Relaxed structures from a DFT study of PF2 adsorbed on Al/Ir-terminated IrAl(110)

They can include metastable forms and reference structures, such as a clean host or a free molecule. Learned potentials proposed many of the starting structures, and made any amorphous part.

A slab (Al32F2Ir32P), relaxed in rev-vdW-DF2 with the first 32 atoms held:
67
Lattice="10.4141 0 0 -3.4714 9.8185 0 0 0 22.5" pbc="T T F"
Ir 0.868 1.227 6
Al 3.471 1.227 6
Ir 6.075 1.227 6
Al 8.678 1.227 6
Al 0 3.682 6
Ir 2.603 3.682 6
Al 5.207 3.682 6
Ir 7.81 3.682 6
Ir -0.868 6.136 6
Al 1.736 6.136 6
Ir 4.339 6.136 6
Al 6.943 6.136 6
Al -1.736 8.591 6
Ir 0.868 8.591 6
Al 3.471 8.591 6
Ir 6.075 8.591 6
Al 0 0 8.126
Ir 2.603 0 8.126
Al 5.207 0 8.126
Ir 7.81 0 8.126
Ir -0.868 2.455 8.126
Al 1.736 2.455 8.126
Ir 4.339 2.455 8.126
Al 6.943 2.455 8.126
Al -1.736 4.909 8.126
Ir 0.868 4.909 8.126
Al 3.471 4.909 8.126
Ir 6.075 4.909 8.126
Ir -2.603 7.364 8.126
Al 0 7.364 8.126
Ir 2.603 7.364 8.126
Al 5.207 7.364 8.126
Al 3.472 1.227 10.25
Ir 6.101 1.199 10.219
Ir 0.842 1.255 10.218
Ir 2.596 3.685 10.2
Ir 7.846 3.667 10.218
Ir -0.863 6.131 10.2
Ir 4.334 6.142 10.2
Al 6.943 6.136 10.25
Ir 0.875 8.588 10.2
Ir 6.04 8.606 10.218
Al 8.678 1.227 10.296
Al 0.015 3.702 10.284
Al 5.2 3.687 10.277
Al 1.736 6.136 10.27
Al -1.728 8.586 10.277
Al 3.457 8.571 10.284
Ir 2.647 0.024 12.268
Ir 4.297 2.431 12.268
Ir 0.88 4.926 12.294
Ir 6.083 4.957 12.268
Ir 2.592 7.347 12.294
Ir 7.803 7.315 12.268
Ir 7.847 0.051 12.435
Ir 9.51 2.403 12.435
Al 6.823 2.539 12.396
Al -3.351 9.733 12.396
Al 3.492 4.894 12.527
Al -0.021 7.378 12.527
Al 1.715 2.459 12.551
Al -1.725 4.891 12.551
Al 5.196 7.382 12.551
Al 1.757 9.814 12.551
P 8.68 1.226 14.166
F 9.644 0.545 15.25
F 7.719 1.906 15.253

A slab (Al32F2Ir32P), relaxed in rev-vdW-DF2 with the first 32 atoms held:
67
Lattice="10.4141 0 0 -3.4714 9.8185 0 0 0 22.5" pbc="T T F"
Ir 0.868 1.227 6
Al 3.471 1.227 6
Ir 6.075 1.227 6
Al 8.678 1.227 6
Al 0 3.682 6
Ir 2.603 3.682 6
Al 5.207 3.682 6
Ir 7.81 3.682 6
Ir -0.868 6.136 6
Al 1.736 6.136 6
Ir 4.339 6.136 6
Al 6.943 6.136 6
Al -1.736 8.591 6
Ir 0.868 8.591 6
Al 3.471 8.591 6
Ir 6.075 8.591 6
Al 0 0 8.126
Ir 2.603 0 8.126
Al 5.207 0 8.126
Ir 7.81 0 8.126
Ir -0.868 2.455 8.126
Al 1.736 2.455 8.126
Ir 4.339 2.455 8.126
Al 6.943 2.455 8.126
Al -1.736 4.909 8.126
Ir 0.868 4.909 8.126
Al 3.471 4.909 8.126
Ir 6.075 4.909 8.126
Ir -2.603 7.364 8.126
Al 0 7.364 8.126
Ir 2.603 7.364 8.126
Al 5.207 7.364 8.126
Ir 0.87 1.227 10.194
Ir 6.108 1.204 10.237
Ir 2.606 3.68 10.189
Ir 7.812 3.68 10.204
Ir -0.868 6.136 10.194
Ir 4.341 6.135 10.194
Ir 0.87 8.59 10.204
Ir 6.034 8.619 10.215
Al 3.48 1.218 10.265
Al 8.682 1.243 10.289
Al 0.005 3.689 10.261
Al 5.219 3.676 10.264
Al 1.731 6.129 10.261
Al 6.944 6.146 10.261
Al -1.745 8.587 10.26
Al 3.458 8.583 10.289
Ir 4.351 2.447 12.245
Ir -0.837 2.487 12.267
Ir 0.877 4.903 12.274
Ir 6.092 4.918 12.265
Ir 2.584 7.325 12.267
Ir -2.6 7.362 12.266
Ir -0.871 9.8 12.266
Ir 4.375 9.794 12.439
Al 1.76 2.453 12.512
Al -1.723 4.929 12.534
Al 3.481 4.888 12.513
Al -0.013 7.344 12.534
Al 5.218 7.34 12.492
Al -3.445 9.817 12.491
Al 6.956 2.515 12.648
Al 1.681 9.787 12.647
F 5.551 0.072 14.593
P 7.348 0.326 14.565
F 6.987 2.104 14.595
